Relaxed surfaces of UCe2Y2O10 (R-3m)

Miller indices refer to the conventional cell with roughly a = 3.8 Å, c = 46.0 Å. A slab's termination, or an adsorbate's site, needn't be the most stable one. Unless it was free, the lattice is the bulk crystal's, which may come from another functional.

A (0001) slab (2 Ce, 10 O, 1 U and 2 Y atoms), relaxed in r2SCAN:
15
Lattice="3.8363 0 0 -1.9182 3.3223 0 0 0 29.3575" pbc="T T F"
O 0 0 7.831
Ce 1.918 1.107 8.598
O 0 2.215 9.362
O 1.918 1.107 10.983
Y 0 2.215 11.569
O 0 0 12.715
O 0 2.215 14.116
U 0 0 14.679
O 1.918 1.107 15.242
O 0 0 16.643
Y 1.918 1.107 17.788
O 0 2.215 18.374
O 1.918 1.107 19.995
Ce 0 2.215 20.76
O 0 0 21.526

A (01-15) slab (8 Ce, 40 O, 4 U and 8 Y atoms), relaxed in r2SCAN:
60
Lattice="3.8363 0 0 1.9182 16.3107 0 0 0 26.6551" pbc="T T F"
O 3.836 14.78 7.702
O 1.918 12.242 7.831
O 1.918 5.4 7.882
O 3.836 8.659 7.93
O 3.836 2.046 7.957
U 1.918 14.024 8.574
Y 1.918 1.107 8.657
Ce 3.836 4.254 8.662
Ce 1.918 7.545 8.678
Y 3.836 10.704 8.776
O 1.918 15.848 9.251
O 1.918 3.197 9.456
O 3.836 6.454 9.468
O 1.918 9.885 9.531
O 3.836 13.059 9.506
O 1.918 0.834 10.883
O 1.918 13.81 10.907
O 3.836 4.246 10.983
O 1.918 7.55 10.987
O 3.836 11.03 11.126
Ce 1.918 3.115 11.749
Y 1.918 16.218 11.73
Ce 3.836 6.449 11.801
Y 1.918 9.627 11.815
U 3.836 12.921 11.751
O 3.836 14.787 12.403
O 3.836 2.01 12.505
O 1.918 5.334 12.562
O 3.836 8.693 12.642
O 1.918 12.007 12.623
O 3.836 12.72 14.032
O 1.918 16.034 14.013
O 1.918 3.081 14.093
O 3.836 6.406 14.151
O 1.918 9.939 14.252
Y 3.836 15.099 14.84
Ce 3.836 1.967 14.854
Ce 1.918 5.3 14.906
Y 3.836 8.509 14.925
U 1.918 11.805 14.904
O 1.918 13.697 15.529
O 1.918 0.865 15.668
O 3.836 4.17 15.673
O 3.836 10.916 15.748
O 1.918 7.581 15.772
O 1.918 11.667 17.149
O 3.836 14.842 17.124
O 3.836 1.962 17.187
O 1.918 5.219 17.199
O 3.836 8.879 17.404
Y 1.918 14.023 17.879
Ce 1.918 0.87 17.977
Ce 3.836 4.162 17.993
Y 1.918 7.308 17.998
U 3.836 10.702 18.081
O 3.836 6.369 18.698
O 1.918 16.067 18.725
O 1.918 3.016 18.773
O 3.836 12.484 18.824
O 1.918 9.946 18.953
